Relaxed structures from a DFT study of these cases:
- Al on Ga's site with added H near the interface of amorphous HfO2 on amorphous InGaZnO4
- Al on Ga's site near the interface of amorphous HfO2 on amorphous InGaZnO4

They can include metastable forms and reference structures, such as a clean host or a free molecule. Learned potentials proposed many of the starting structures, and made any amorphous part.

A periodic cell (AlGa19Hf40In20O160Zn20), relaxed in r2SCAN:
260
Lattice="11 0 0 0 11 0 0 0 26.3517" pbc="T T T"
O 7.858 1.113 0.059
O 6.026 8.363 0.152
In 1.727 9.293 0.248
O 5.217 0 0.419
Ga 0.769 4.311 0.726
O 3.43 8.204 0.698
O 4.201 5.351 0.753
In 9.581 2.082 0.944
O 10.351 5.611 0.898
Zn 5.417 1.918 0.951
O 0.189 7.964 1.114
O 7.606 9.811 1.534
Zn 6.945 7.443 1.62
O 7.126 5.376 1.764
In 1.917 1.017 1.909
O 0.671 2.72 1.9
Zn 3.476 3.938 1.883
In 4.87 9.544 1.853
In 9.679 9.544 1.884
O 0.766 10.273 1.864
O 3.712 2.084 2.058
Zn 7.332 0.597 2.205
O 1.702 5.204 2.183
Ga 8.952 5.501 2.284
O 8.758 7.455 2.293
O 6.625 2.388 2.419
In 3.568 6.609 2.449
Ga 0.569 6.747 2.456
O 9.314 0.759 2.644
O 9.251 3.644 2.586
O 3.232 10.444 2.844
O 5.34 7.714 2.853
Zn 6.214 4.159 3.095
O 1.917 7.796 3.132
O 5.84 10.843 3.409
O 4.384 4.66 3.518
O 10.405 5.921 3.649
Ga 1.627 9.615 3.576
Zn 4.288 1.036 3.676
In 0.222 3.833 3.677
O 10.339 9.269 3.942
Zn 8.308 2.533 3.971
O 1.268 0.628 4.094
O 7.676 5.994 4.53
In 10.224 0.366 4.608
In 9.138 7.593 4.579
In 5.783 7.174 4.836
O 3.61 6.655 4.906
Ga 6.819 10.376 4.878
O 6.838 3.336 5.024
O 7.302 8.654 5.022
O 10.143 2.621 5.064
O 8.17 0.665 5.219
O 3.755 1.962 5.322
O 1.454 3.928 5.325
O 2.108 9.403 5.402
In 3.479 4.524 5.471
Ga 7.306 4.866 5.951
In 2.091 0.621 6.06
Zn 5.495 2.163 6.05
Ga 2.972 7.915 6.06
O 5.856 0.118 6.256
O 5.657 5.606 6.33
O 9.966 7.437 6.522
O 0.018 10.744 6.484
Ga 0.051 3.237 6.633
O 4.744 8.418 6.626
Zn 0.388 8.796 6.807
Ga 7.899 1.086 7.058
O 8.389 5.028 7.43
O 1.849 7.45 7.416
Ga 4.875 10.096 7.42
O 1.115 1.946 7.545
O 9.335 2.259 7.638
O 3.322 4.491 7.572
O 0.052 4.816 7.605
Al 9.824 6.097 7.645
O 6.559 2.273 7.654
Zn 5.55 6.951 7.727
O 3.156 10.711 7.672
Zn 1.787 5.615 8.092
O 8.513 10.669 8.064
In 10.47 0.53 8.394
O 7.176 7.345 8.672
O 0.597 9.581 8.827
In 7.962 3.465 8.866
O 5.752 10.405 8.983
Zn 2.102 2.302 9.133
Ga 4.289 4.524 9.217
In 7.582 9.254 9.232
Ga 2.388 10 9.233
O 4.524 6.436 9.262
O 10.189 6.742 9.312
Zn 5.579 1.385 9.395
O 4.014 2.676 9.533
O 6.171 4.497 9.961
O 3.654 8.905 9.981
O 2.403 5.419 10.111
Ga 10.886 8.386 10.06
O 7.252 1.968 10.217
O 2.21 0.482 10.258
O 10.147 0.996 10.387
In 6.354 6.624 10.528
Ga 3.158 7.143 10.528
O 9.008 4.008 10.627
O 9.275 9.11 10.611
Ga 9.65 5.731 10.78
O 1.407 2.76 10.922
O 1.384 7.925 11.054
O 6.508 8.807 11.085
Ga 4.926 9.848 11.089
O 5.119 0.67 11.275
In 8.365 0.659 11.329
Zn 0.699 0.654 11.531
In 3.454 1.849 11.553
Zn 6.841 3.392 11.627
Ga 1.731 4.42 11.618
O 8.196 6.47 11.617
O 0.02 5.232 11.896
O 4.567 6.768 11.872
O 3.521 3.926 12.136
In 9.88 3.249 12.451
In 8.563 8.472 12.54
O 0.341 10 12.558
O 4.219 9.428 12.767
O 7.951 2.184 12.86
Ga 4.501 5.235 12.861
Ga 1.066 8.354 12.94
O 8.124 10.537 13.02
O 6.221 4.536 13.123
O 10.813 1.583 13.19
O 2.695 1.047 13.321
O 10.398 7.515 13.342
O 2.02 6.728 13.443
Zn 5.502 8.246 13.457
O 1.198 3.944 13.579
Zn 7.766 5.812 13.686
O 7.209 7.643 13.841
Zn 10.287 10.746 13.926
O 9.402 4.631 13.978
Hf 0.236 5.751 14.111
Zn 3.285 10.338 14.148
Hf 1.463 2.148 14.445
Hf 7.452 1 14.604
O 4.274 5.538 14.693
O 1.854 8.876 14.751
O 5.683 2.281 15.059
Hf 2.995 7.15 15.26
O 4.715 8.233 15.313
Hf 5.683 4.26 15.381
O 9.002 10.919 15.379
O 0.703 0.343 15.524
O 8.465 2.389 15.697
O 7.354 5.225 15.658
O 6.125 10.857 15.719
O 2.907 2.645 15.839
O 1.659 5.671 15.831
O 0.131 2.825 15.922
O 10.213 6.045 15.901
O 3.391 10.745 16.057
Hf 9.194 4.303 16.181
Hf 4.541 1.29 16.507
Hf 10.034 1.19 16.566
Hf 1.306 9.748 16.704
Hf 5.832 9.071 16.759
O 7.508 8.074 16.932
O 2.401 7.867 17.142
O 10.803 8.281 17.142
O 5.394 4.302 17.326
Hf 0.602 6.43 17.443
Hf 1.766 3.374 17.461
O 10.881 4.362 17.648
O 10.466 10.624 17.828
O 5.077 7.426 17.907
O 5.849 1.487 18.041
O 8.305 4.657 17.952
Hf 6.731 6.134 18.146
Hf 9.034 8.774 18.141
O 9.326 2.017 18.282
O 3.468 2.303 18.261
O 2.257 10.278 18.342
O 5.102 9.934 18.531
O 1.026 1.984 18.625
O 2.102 5.162 18.564
O 7.952 10.423 18.572
Hf 3.532 8.515 18.999
Hf 5.21 3.238 19.14
O 8.091 7.212 19.211
Hf 9.81 3.824 19.297
O 10.576 6.139 19.327
Hf 9.64 0.461 19.628
Hf 6.295 0.264 19.746
Hf 2.539 0.864 19.663
O 5.83 5.313 19.706
O 1.653 7.788 19.7
O 9.961 8.895 19.992
O 6.834 2.536 20.162
O 4.544 1.292 20.374
Hf 1.366 5.779 20.382
O 8.615 4.82 20.542
O 0.478 0.177 20.603
O 2.969 9.944 20.62
O 9.676 2.232 20.735
O 0.411 4.046 20.73
O 4.251 7.619 20.661
O 4.139 3.851 20.775
O 8.092 0.177 20.936
Hf 9.236 6.737 20.918
Hf 0.773 9.132 21.046
O 2.242 2.006 21.377
O 5.957 9.941 21.452
Hf 4.653 5.736 21.576
Hf 7.52 3.575 21.731
O 0.146 7.025 21.776
Hf 0.35 2.246 21.871
O 7.867 7.832 21.911
O 2.534 5.948 22.005
Hf 4.154 9.248 22.235
Hf 4.102 2.354 22.298
O 6.469 5.221 22.325
Hf 7.864 9.794 22.415
O 2.06 8.687 22.616
O 10.04 9.546 22.579
O 3.988 0.256 22.84
O 6.143 2.45 22.862
O 8.902 5.652 22.874
O 5.042 7.391 23.111
O 8.742 2.865 23.194
O 4.12 4.306 23.197
O 0.58 0.817 23.452
O 0.411 3.404 23.522
Hf 1.514 6.96 23.472
Hf 7.19 6.733 23.601
O 8.496 0.117 24.025
O 7.163 8.788 24.14
O 3.24 2.174 24.312
Hf 9.662 4.421 24.306
Hf 10.38 10.402 24.381
O 6.103 0.344 24.547
Hf 7.325 2.002 24.535
O 3.95 9.301 24.496
O 0.054 6.027 24.599
O 2.934 6.343 24.797
Hf 4.11 0.29 24.86
O 0.596 8.622 24.892
Hf 1.157 2.056 25.004
O 5.754 5.853 25.017
Hf 3.97 4.321 25.154
O 8.416 6.415 25.279
Hf 4.531 7.515 25.292
O 8.13 3.697 25.466
O 5.534 3.049 25.718
Hf 7.221 10.053 25.816
O 10.788 0.779 25.923
O 10.657 3.325 25.901
Hf 10.107 7.282 25.87
O 9.27 9.261 25.907
O 2.372 0.36 26.091
O 2.205 3.687 26.06
Zn 6.778 4.788 26.315

A periodic cell (AlGa19Hf40In20O160Zn20), relaxed in r2SCAN:
260
Lattice="11 0 0 0 11 0 0 0 26.3517" pbc="T T T"
O 7.845 1.034 0.058
O 6.053 8.383 0.131
In 1.721 9.334 0.223
O 5.194 0.089 0.443
O 4.455 5.681 0.395
O 3.438 8.266 0.602
Ga 0.881 4.364 0.701
O 10.35 5.604 0.813
In 9.466 2.193 0.872
Zn 5.255 2.017 1.006
O 0.143 8.004 1.125
O 7.655 9.752 1.528
Zn 6.991 7.558 1.663
O 7.176 5.428 1.796
In 4.794 9.587 1.778
In 9.727 9.639 1.841
O 0.781 10.325 1.832
In 1.919 1.064 1.936
O 1.871 5.445 1.892
O 0.897 2.94 2.046
Zn 7.289 0.582 2.084
In 3.665 6.599 2.095
O 3.714 2.153 2.237
Ga 9.047 5.517 2.203
O 6.661 2.423 2.365
Ga 0.724 6.841 2.442
O 8.745 7.413 2.447
O 9.295 0.836 2.587
O 9.25 3.669 2.651
O 5.308 7.792 2.788
Zn 2.876 3.77 2.857
Zn 6.104 4.176 2.934
O 3.217 10.463 2.862
O 2.057 7.907 3.045
O 4.424 4.942 3.398
O 5.867 10.83 3.381
O 10.578 5.964 3.558
Ga 1.611 9.646 3.6
Zn 4.28 0.931 3.763
In 0.103 3.908 3.827
Zn 8.097 2.546 3.906
O 10.361 9.351 3.906
O 1.23 0.628 4.094
In 9.207 7.664 4.542
In 10.194 0.443 4.577
O 2.011 3.972 4.619
In 5.471 7.609 4.824
Ga 6.878 10.41 4.829
O 7.297 8.642 4.918
O 6.644 3.414 4.997
O 3.449 6.878 5.052
O 8.158 0.754 5.19
O 10.198 2.642 5.177
O 8.669 5.716 5.291
O 3.773 1.535 5.474
In 3.672 4.885 5.453
O 1.957 9.427 5.483
Ga 7.219 4.833 5.978
O 5.782 5.965 6.037
In 1.988 0.624 6.119
Ga 2.827 8.032 6.291
Zn 5.151 2.441 6.389
O 6.049 10.988 6.371
O 9.934 7.595 6.549
O 10.921 10.842 6.519
O 4.649 8.519 6.709
Ga 10.636 3.068 6.923
Al 9.487 5.936 6.936
Zn 0.28 8.9 6.892
Ga 7.671 0.954 7.066
O 4.215 4.01 7.226
O 10.887 4.863 7.262
Ga 4.828 10.198 7.482
O 1.023 2.017 7.62
O 8.132 4.936 7.615
O 9.191 2.184 7.737
Zn 5.495 6.973 7.704
O 1.756 7.535 7.65
O 6.474 2.204 7.767
O 3.076 10.7 7.75
O 8.439 10.617 8.089
In 10.351 0.455 8.479
Zn 1.03 5.946 8.516
O 7.062 7.344 8.707
O 0.513 9.623 8.893
In 7.862 3.396 8.989
Ga 4.476 4.362 9.056
O 4.407 6.245 9.12
O 5.687 10.403 9.074
Zn 2.008 2.218 9.222
In 7.513 9.23 9.288
Ga 2.332 9.941 9.307
O 10.335 6.713 9.386
Zn 5.512 1.349 9.507
O 3.926 2.646 9.563
O 3.656 8.824 9.936
O 6.155 4.437 10.028
O 2.139 5.461 10.073
Ga 10.837 8.383 10.126
O 2.167 0.434 10.335
O 7.184 1.909 10.341
O 10.089 0.997 10.449
Ga 3.102 7.068 10.441
In 6.304 6.577 10.537
O 9.039 3.962 10.638
O 9.211 9.112 10.644
Ga 9.624 5.71 10.763
O 1.33 2.736 10.983
O 1.401 8.02 11.067
O 6.45 8.768 11.128
Ga 4.866 9.804 11.103
O 5.025 0.636 11.353
In 8.342 0.605 11.422
Zn 0.646 0.617 11.594
In 3.387 1.85 11.612
Ga 1.661 4.423 11.623
O 8.159 6.441 11.6
Zn 6.774 3.304 11.741
O 4.501 6.697 11.76
O 10.961 5.215 11.946
O 3.448 3.944 12.113
In 9.867 3.23 12.472
In 8.547 8.431 12.573
O 0.241 9.965 12.585
O 4.16 9.361 12.778
O 7.933 2.151 12.93
Ga 4.442 5.236 12.851
Ga 1.05 8.345 12.952
O 6.16 4.522 13.13
O 8.043 10.48 13.088
O 10.763 1.553 13.234
O 2.639 1.015 13.355
O 1.99 6.705 13.438
O 10.373 7.497 13.354
Zn 5.51 8.285 13.494
O 1.155 3.919 13.607
Zn 7.739 5.767 13.695
O 7.178 7.592 13.85
O 9.361 4.604 14.005
Zn 10.264 10.71 14.001
Hf 0.207 5.736 14.124
Zn 3.268 10.316 14.162
Hf 1.418 2.131 14.478
Hf 7.423 0.975 14.657
O 4.247 5.545 14.678
O 1.829 8.867 14.742
O 5.653 2.27 15.069
Hf 2.972 7.149 15.254
O 4.693 8.236 15.325
Hf 5.639 4.251 15.391
O 8.967 10.886 15.437
O 0.665 0.324 15.542
O 7.317 5.203 15.68
O 6.077 10.84 15.732
O 8.435 2.363 15.752
O 2.88 2.639 15.846
O 1.639 5.67 15.825
O 0.095 2.802 15.949
O 10.187 6.031 15.914
O 3.346 10.742 16.064
Hf 9.176 4.281 16.196
Hf 4.513 1.277 16.522
Hf 10.005 1.172 16.606
Hf 1.3 9.741 16.72
Hf 5.826 9.05 16.777
O 7.51 8.069 16.926
O 2.394 7.863 17.134
O 10.795 8.274 17.133
O 5.346 4.277 17.323
Hf 0.591 6.423 17.441
Hf 1.758 3.363 17.479
O 10.875 4.353 17.653
O 5.08 7.413 17.904
O 10.468 10.613 17.855
O 5.844 1.475 18.035
O 8.296 4.63 17.964
Hf 6.745 6.121 18.134
Hf 9.034 8.773 18.14
O 9.323 1.998 18.332
O 3.458 2.28 18.264
O 2.244 10.272 18.353
O 2.107 5.154 18.548
O 5.095 9.927 18.529
O 7.952 10.418 18.578
O 1.013 1.987 18.655
Hf 3.534 8.505 19.002
Hf 5.211 3.222 19.141
O 8.112 7.192 19.19
Hf 9.823 3.805 19.311
O 10.585 6.129 19.32
Hf 6.3 0.259 19.747
Hf 9.65 0.444 19.665
Hf 2.543 0.851 19.679
O 5.829 5.301 19.679
O 1.657 7.777 19.685
O 9.973 8.908 19.983
O 6.833 2.506 20.164
O 4.546 1.275 20.368
Hf 1.388 5.772 20.369
O 8.624 4.797 20.543
O 0.492 0.18 20.619
O 4.26 7.6 20.645
O 2.979 9.929 20.613
O 0.426 4.04 20.724
O 9.657 2.237 20.804
O 4.147 3.834 20.768
O 8.094 0.182 20.942
Hf 9.265 6.709 20.902
Hf 0.787 9.126 21.041
O 2.258 2.005 21.381
O 5.977 9.921 21.44
Hf 4.688 5.717 21.561
Hf 7.559 3.519 21.736
O 0.169 7.024 21.753
Hf 0.373 2.256 21.885
O 7.905 7.832 21.855
O 2.559 5.93 21.978
Hf 4.177 9.223 22.235
Hf 4.121 2.335 22.298
O 6.527 5.191 22.256
Hf 7.883 9.782 22.401
O 2.08 8.684 22.601
O 10.064 9.551 22.565
O 4.013 0.228 22.82
O 6.155 2.418 22.867
O 8.975 5.638 22.87
O 5.089 7.367 23.068
O 4.162 4.288 23.186
O 8.681 2.918 23.323
Hf 1.548 6.952 23.441
O 0.609 0.818 23.451
O 0.382 3.398 23.54
Hf 7.265 6.704 23.536
O 8.502 0.106 24.012
O 7.221 8.746 24.116
O 3.264 2.13 24.28
Hf 9.676 4.435 24.391
Hf 10.386 10.425 24.364
O 6.115 0.303 24.544
O 3.992 9.265 24.477
Hf 7.264 2.015 24.603
O 0.111 6.02 24.591
O 2.976 6.33 24.7
Hf 4.121 0.246 24.841
O 5.928 5.818 24.856
O 0.617 8.636 24.878
Hf 1.196 2.053 25.011
Hf 4.004 4.33 25.146
O 8.492 6.349 25.255
Hf 4.619 7.414 25.259
O 5.569 3.04 25.719
O 8.228 3.613 25.698
Hf 10.158 7.289 25.834
Hf 7.259 10.012 25.779
O 10.778 0.803 25.919
O 9.288 9.252 25.88
O 10.75 3.325 25.957
O 2.26 3.695 25.987
O 2.39 0.399 26.105
Zn 6.826 4.874 26.309

A periodic cell (AlGa19Hf40In20O160Zn20), relaxed in HSE06:
260
Lattice="11 0 0 0 11 0 0 0 26.3517" pbc="T T T"
O 7.905 1.09 0.069
O 6.056 8.425 0.119
In 1.713 9.33 0.25
O 4.357 5.739 0.436
O 5.192 0.103 0.491
Ga 0.852 4.333 0.718
O 3.429 8.294 0.669
In 9.592 2.111 0.929
O 10.387 5.613 0.883
Zn 5.228 2.041 1.021
O 0.188 7.977 1.132
O 7.672 9.8 1.519
Zn 6.969 7.482 1.591
O 7.184 5.416 1.686
In 4.844 9.57 1.815
In 1.887 1.036 1.922
In 9.698 9.517 1.891
O 0.738 10.294 1.874
O 0.741 2.826 1.983
O 1.837 5.36 1.984
Zn 7.271 0.607 2.071
O 3.638 2.154 2.218
Ga 8.999 5.512 2.223
In 3.63 6.614 2.198
O 8.769 7.446 2.332
O 6.591 2.415 2.416
Ga 0.645 6.763 2.464
O 9.234 3.671 2.639
O 9.252 0.88 2.689
O 5.349 7.751 2.783
O 3.207 10.444 2.827
Zn 2.956 3.789 2.905
Zn 6.205 4.225 2.937
O 1.982 7.821 3.115
O 5.859 10.833 3.406
O 4.505 4.902 3.476
O 10.462 5.926 3.635
Ga 1.641 9.613 3.574
Zn 4.246 0.929 3.715
In 0.102 3.847 3.79
Zn 8.159 2.458 3.861
O 10.284 9.278 3.95
O 1.215 0.606 4.109
O 7.649 5.985 4.541
In 10.189 0.359 4.607
O 1.989 4.018 4.586
In 9.113 7.577 4.554
In 5.787 7.184 4.746
Ga 6.841 10.371 4.861
O 3.68 6.848 4.96
O 7.281 8.64 5.006
O 6.799 3.287 5.067
O 10.206 2.645 5.198
O 8.174 0.662 5.253
O 3.746 1.691 5.407
O 2.053 9.432 5.427
In 3.628 4.851 5.547
Ga 7.269 4.834 5.926
In 2.013 0.61 6.091
Zn 5.437 2.166 6.065
Ga 2.993 8.031 6.137
O 5.974 0.089 6.337
O 5.636 5.621 6.32
O 9.915 7.399 6.501
O 10.949 10.72 6.505
O 4.736 8.489 6.729
Zn 0.346 8.759 6.766
Ga 10.628 3.057 6.945
Ga 7.728 0.979 7.096
O 0.026 4.782 7.433
O 8.359 4.949 7.42
O 1.807 7.427 7.382
Ga 4.861 10.158 7.478
O 0.985 1.919 7.595
O 3.274 4.51 7.559
Al 9.777 6.051 7.605
O 6.466 2.253 7.712
Zn 5.527 6.979 7.732
O 3.116 10.71 7.706
O 9.184 2.178 7.769
Zn 1.724 5.605 8.077
O 8.437 10.598 8.086
In 10.379 0.377 8.432
O 7.146 7.303 8.707
O 0.571 9.517 8.832
In 7.788 3.472 8.923
O 5.726 10.419 9.048
Zn 2.016 2.255 9.158
Ga 4.183 4.539 9.25
O 4.478 6.439 9.257
O 10.189 6.639 9.278
In 7.533 9.205 9.278
Ga 2.346 9.991 9.256
Zn 5.488 1.398 9.457
O 3.918 2.691 9.547
O 6.09 4.493 9.987
Ga 10.868 8.293 10.037
O 3.603 8.907 10.022
O 2.371 5.392 10.096
O 2.129 0.468 10.272
O 7.159 1.974 10.29
O 10.073 0.896 10.391
Ga 3.128 7.131 10.537
O 8.986 3.958 10.613
In 6.298 6.608 10.552
O 9.258 8.989 10.588
Ga 9.592 5.686 10.77
O 1.337 2.754 10.94
O 1.353 7.878 11.053
O 6.459 8.785 11.094
Ga 4.888 9.844 11.112
O 5.008 0.673 11.302
In 8.313 0.699 11.376
Zn 0.628 0.618 11.552
In 3.361 1.853 11.569
Ga 1.677 4.411 11.622
O 8.149 6.433 11.607
Zn 6.764 3.376 11.695
O 10.973 5.22 11.889
O 4.516 6.734 11.862
O 3.458 3.925 12.151
In 9.851 3.257 12.481
In 8.567 8.452 12.532
O 0.286 9.96 12.567
O 4.223 9.425 12.799
O 7.92 2.187 12.899
Ga 4.435 5.232 12.888
Ga 1.029 8.328 12.944
O 8.082 10.516 13.006
O 6.158 4.539 13.146
O 10.763 1.575 13.187
O 2.626 1.037 13.321
O 10.367 7.494 13.349
O 1.989 6.716 13.443
Zn 5.521 8.29 13.515
O 1.135 3.927 13.585
Zn 7.734 5.806 13.711
O 7.22 7.646 13.83
Zn 10.27 10.732 13.95
O 9.374 4.626 13.988
Hf 0.209 5.743 14.124
Zn 3.245 10.34 14.149
Hf 1.416 2.135 14.467
Hf 7.415 0.987 14.632
O 4.241 5.535 14.714
O 1.832 8.869 14.742
O 5.647 2.276 15.088
Hf 2.972 7.163 15.264
O 4.707 8.222 15.342
Hf 5.65 4.255 15.407
O 8.958 10.903 15.382
O 0.659 0.33 15.512
O 8.43 2.37 15.718
O 7.332 5.2 15.662
O 6.084 10.845 15.727
O 2.865 2.63 15.848
O 1.633 5.689 15.816
O 0.089 2.803 15.937
O 10.191 6.023 15.91
O 3.337 10.755 16.057
Hf 9.173 4.285 16.194
Hf 4.516 1.274 16.533
Hf 9.995 1.168 16.571
Hf 1.307 9.75 16.718
Hf 5.838 9.051 16.789
O 7.51 8.053 16.944
O 2.395 7.871 17.138
O 10.8 8.269 17.136
O 5.382 4.301 17.344
Hf 0.589 6.419 17.439
Hf 1.754 3.358 17.484
O 10.874 4.35 17.653
O 10.479 10.614 17.809
O 5.093 7.426 17.927
O 5.844 1.484 18.048
O 8.301 4.633 17.959
Hf 9.04 8.762 18.143
Hf 6.739 6.121 18.17
O 9.328 1.98 18.298
O 3.467 2.293 18.262
O 2.252 10.274 18.357
O 2.093 5.158 18.548
O 5.096 9.938 18.523
O 7.954 10.407 18.558
O 1.029 1.993 18.666
Hf 3.539 8.515 19.022
Hf 5.213 3.223 19.159
O 8.121 7.198 19.215
Hf 9.823 3.77 19.301
O 10.584 6.151 19.321
Hf 9.675 0.41 19.644
Hf 2.554 0.852 19.689
O 5.833 5.301 19.71
O 1.665 7.784 19.696
Hf 6.31 0.263 19.75
O 9.983 9.002 19.967
O 6.832 2.515 20.182
O 4.553 1.283 20.376
Hf 1.37 5.779 20.369
O 8.631 4.771 20.534
O 0.527 0.181 20.616
O 2.995 9.934 20.621
O 9.713 2.192 20.744
O 0.41 4.046 20.725
O 4.257 7.607 20.667
O 4.17 3.836 20.8
O 8.106 0.174 20.921
Hf 9.251 6.675 20.918
Hf 0.796 9.134 21.04
O 2.271 2.009 21.392
O 5.988 9.929 21.445
Hf 4.662 5.73 21.599
Hf 7.518 3.564 21.749
O 0.154 7.036 21.746
Hf 0.379 2.244 21.873
O 7.923 7.832 21.875
O 2.537 5.935 21.981
Hf 4.122 2.339 22.328
O 6.501 5.226 22.292
Hf 4.185 9.234 22.257
Hf 7.901 9.782 22.391
O 2.078 8.693 22.604
O 10.073 9.562 22.576
O 4.042 0.236 22.852
O 6.161 2.442 22.898
O 8.937 5.628 22.855
O 5.083 7.398 23.093
O 8.729 2.883 23.224
O 4.139 4.292 23.218
Hf 1.532 6.967 23.444
O 0.599 0.824 23.457
O 0.404 3.396 23.529
Hf 7.241 6.738 23.569
O 8.511 0.123 24.02
O 7.24 8.783 24.113
O 3.249 2.118 24.306
Hf 9.684 4.422 24.329
Hf 10.399 10.417 24.375
O 3.97 9.281 24.507
O 6.122 0.332 24.599
Hf 7.338 1.995 24.566
O 0.091 6.027 24.585
O 2.952 6.356 24.698
Hf 4.127 0.25 24.88
O 5.883 5.868 24.898
O 0.621 8.639 24.898
Hf 1.194 2.067 25.001
Hf 3.977 4.37 25.181
O 8.494 6.388 25.247
Hf 4.575 7.439 25.321
O 8.192 3.65 25.529
O 5.53 3.104 25.773
Hf 7.285 10.036 25.791
O 10.811 0.794 25.929
O 10.706 3.331 25.935
Hf 10.159 7.282 25.853
O 9.305 9.251 25.885
O 2.231 3.703 26
O 2.384 0.379 26.133
Zn 6.807 4.806 26.248
